Relaxed surfaces of HfLa2N3 (C2/m)

Miller indices refer to the conventional cell with roughly a = 6.1 Å, b = 10.6 Å, c = 6.2 Å, beta = 109.2°. A slab's termination, or an adsorbate's site, needn't be the most stable one. Unless it was free, the lattice is the bulk crystal's, which may come from another functional.

A (131) slab (10 Hf, 20 La and 30 N atoms), relaxed in r2SCAN:
60
Lattice="7.9499 0 0 -3.3043 9.4374 0 0 0 26.0948" pbc="T T F"
La 4.227 6.642 7.902
La 0.775 8.325 7.92
La 5.838 1.945 8.002
La -0.433 4.969 7.956
N 3.241 1.261 8.07
N 1.897 5.503 8.087
N 3.688 9.185 8.057
N 0.5 2.616 8.205
N -1.455 7.673 8.221
Hf 1.062 0.451 8.324
N 4.815 4.176 8.289
Hf 2.689 3.467 8.354
N 0.739 8.152 10.296
N 1.069 0.226 10.354
N 2.824 3.591 10.379
N -0.813 5.235 10.366
N 4.424 6.544 10.412
Hf -1.398 7.422 10.446
Hf 5.001 4.371 10.504
La 3.295 8.969 10.516
La 3.446 1.124 10.634
La 1.797 5.921 10.572
N 5.79 2.133 10.716
La 0.241 2.791 10.668
N -1.16 7.637 12.707
N 4.987 4.143 12.776
Hf 5.744 2.03 12.889
La 1.014 0.445 13.047
La -0.638 5.164 13.047
La 4.11 6.719 13.022
N 2.99 9.222 12.976
N 3.685 1.106 13.119
La 2.565 3.608 13.073
Hf 0.931 8.297 13.206
N 1.688 6.184 13.319
N -0.116 2.691 13.387
La -1.517 7.536 15.427
N 0.884 8.195 15.378
La 4.878 4.407 15.522
La 3.228 9.203 15.461
La 3.379 1.359 15.578
Hf 0.123 2.905 15.649
Hf 1.673 5.956 15.591
N 0.96 0.664 15.741
N 2.25 3.784 15.682
N -0.463 5.093 15.728
N 3.851 6.736 15.715
N 5.935 2.175 15.799
Hf 3.985 6.861 17.741
Hf 0.967 0.439 17.771
N 1.859 6.152 17.806
N 0.18 2.655 17.874
N -1.775 7.712 17.89
N 2.987 1.143 18.038
N 4.778 4.825 18.007
N 3.433 9.067 18.025
La -0.843 5.358 18.139
La 0.836 8.383 18.093
La 5.899 2.003 18.175
La 2.448 3.686 18.193

A (131) slab with HfLa2N beyond the crystal's formula (10 Hf, 20 La and 28 N atoms), relaxed in r2SCAN:
58
Lattice="7.9499 0 0 -3.3043 9.4374 0 0 0 26.0948" pbc="T T F"
La -0.419 5.081 7.913
La 4.228 6.741 7.897
La 5.948 1.877 7.951
N 1.869 5.465 8.039
La 0.831 8.348 7.998
N 3.714 9.167 8.004
N 3.204 1.239 8.052
N 0.533 2.609 8.192
N -1.442 7.678 8.248
Hf 1.118 0.4 8.344
Hf 2.515 3.373 8.255
N 2.886 3.595 10.272
N 1.086 0.225 10.38
N -0.824 5.236 10.397
N 4.427 6.536 10.411
N 0.75 8.143 10.441
La 1.843 5.89 10.542
Hf -1.389 7.42 10.491
La 3.283 9.007 10.536
La 3.496 1.169 10.602
La 0.202 2.806 10.658
Hf 5.033 4.356 10.655
N 5.801 2.167 10.764
N -1.197 7.625 12.741
N 4.976 4.186 12.762
La 1.014 0.445 13.047
Hf 5.769 2.008 12.969
La -0.638 5.164 13.047
La 4.112 6.742 13.013
N 3.007 9.238 13.009
N 3.668 1.09 13.086
La 2.562 3.586 13.081
Hf 0.906 8.32 13.126
N 1.699 6.142 13.332
N -0.078 2.703 13.354
N 0.873 8.16 15.33
Hf 1.641 5.972 15.44
La -1.478 7.522 15.436
La 3.178 9.159 15.493
La 3.391 1.32 15.559
Hf 0.114 2.908 15.604
La 4.832 4.438 15.553
N 0.943 0.665 15.715
N 5.925 2.184 15.654
N 2.247 3.792 15.683
N -0.452 5.092 15.698
N 3.788 6.733 15.822
Hf 0.911 0.491 17.75
N 0.166 2.65 17.847
Hf 4.16 6.955 17.84
N -1.808 7.718 17.903
N 3.47 9.089 18.043
N 2.96 1.161 18.091
La 5.843 1.98 18.097
N 4.806 4.862 18.055
La 0.727 8.45 18.144
La 2.447 3.587 18.198
La -0.857 5.247 18.182

A (131) slab with La4 beyond the crystal's formula (18 Hf, 40 La and 54 N atoms), relaxed in r2SCAN:
112
Lattice="9.9992 0 0 -4.745 15.0065 0 0 0 26.0948" pbc="T T F"
La 2.492 1.099 7.883
La 7.695 1.164 7.875
N 0.15 0.87 8.014
La 0.037 4.123 7.998
La 0.007 8.833 8.001
La 5.348 9.092 7.966
La 2.789 11.54 7.966
La 0.167 13.763 7.996
N 7.389 3.781 8.095
La 7.502 6.439 8.085
N 5.446 11.496 8.11
N -0.118 11.374 8.171
N -2.4 13.646 8.215
N 5.12 1.463 8.257
Hf 5.354 3.481 8.271
N -2.364 9.15 8.286
N 3.056 13.802 8.256
N -0.215 6.361 8.351
Hf -2.293 11.384 8.429
Hf 5.355 13.753 8.382
N 5.172 3.569 10.276
N 2.704 11.607 10.332
N 7.413 1.122 10.441
La 2.619 4.018 10.421
N 0.111 4.147 10.438
N 5.158 13.901 10.408
N 0.503 14.033 10.399
Hf 5.146 1.292 10.513
La 0.099 1.473 10.472
Hf 0.131 6.412 10.518
N 7.695 6.606 10.48
N -0.038 8.685 10.466
La 2.628 8.83 10.543
N -2.276 11.18 10.456
Hf 2.759 13.86 10.512
La 5.122 6.41 10.568
N 2.259 6.49 10.595
Hf -2.351 8.856 10.629
La 0.287 11.33 10.644
N 2.761 1.363 10.669
La 7.648 3.861 10.651
N 5.357 8.849 10.735
La 5.147 11.339 10.693
La -2.154 13.868 10.704
N 4.914 1.43 12.736
N 2.851 13.589 12.731
Hf 2.65 1.477 12.797
N -2.491 8.942 12.816
N 0.392 1.624 12.919
N 0.189 6.101 12.903
La 7.642 1.392 12.986
N 2.5 3.701 13
La 5.181 3.902 12.982
La 2.712 6.399 13.047
La 7.712 6.399 13.047
Hf 5.219 8.864 12.974
La 0.339 13.902 13.047
La 5.339 13.902 13.047
Hf 0.205 3.934 13.121
La 0.243 8.896 13.112
N 2.924 9.097 13.095
La -2.218 11.406 13.109
N 5.234 6.697 13.191
N 5.032 11.174 13.176
N 7.914 3.855 13.278
Hf 2.774 11.32 13.298
N 0.51 11.368 13.359
N -2.172 14.215 13.363
La 0.277 1.459 15.401
N 0.067 3.949 15.36
La -2.224 8.936 15.444
N 2.663 11.435 15.426
La 2.833 13.937 15.391
La 5.137 1.467 15.451
Hf 7.775 3.942 15.465
N 3.164 6.307 15.499
La 0.302 6.387 15.526
N 7.7 1.618 15.639
La 2.796 3.968 15.552
N 5.462 4.112 15.629
N 7.728 6.192 15.615
Hf 5.293 6.385 15.576
La 5.325 11.325 15.623
Hf 0.278 11.506 15.582
Hf -2.08 13.944 15.583
N 5.313 8.651 15.657
La 2.805 8.78 15.673
N -1.989 11.675 15.654
N 0.176 13.771 15.696
N 5.52 13.903 15.687
N 2.72 1.191 15.763
N 0.252 9.229 15.819
Hf 7.717 1.414 17.666
N 5.639 6.437 17.743
Hf 5.323 14.051 17.713
N 7.787 3.648 17.809
Hf 0.07 9.316 17.824
N 0.303 11.334 17.838
N -2.377 14.002 17.838
N 5.542 1.423 17.924
N 3.079 14.158 17.88
N -0.023 1.302 17.985
La 7.921 6.359 18.01
N -1.965 9.016 17.999
La 2.635 1.257 18.129
La 0.076 3.706 18.129
La 5.417 3.965 18.093
La 5.387 8.675 18.096
N 5.274 11.927 18.08
La 0.512 14.041 18.099
La -2.272 11.634 18.22
La 2.932 11.699 18.212
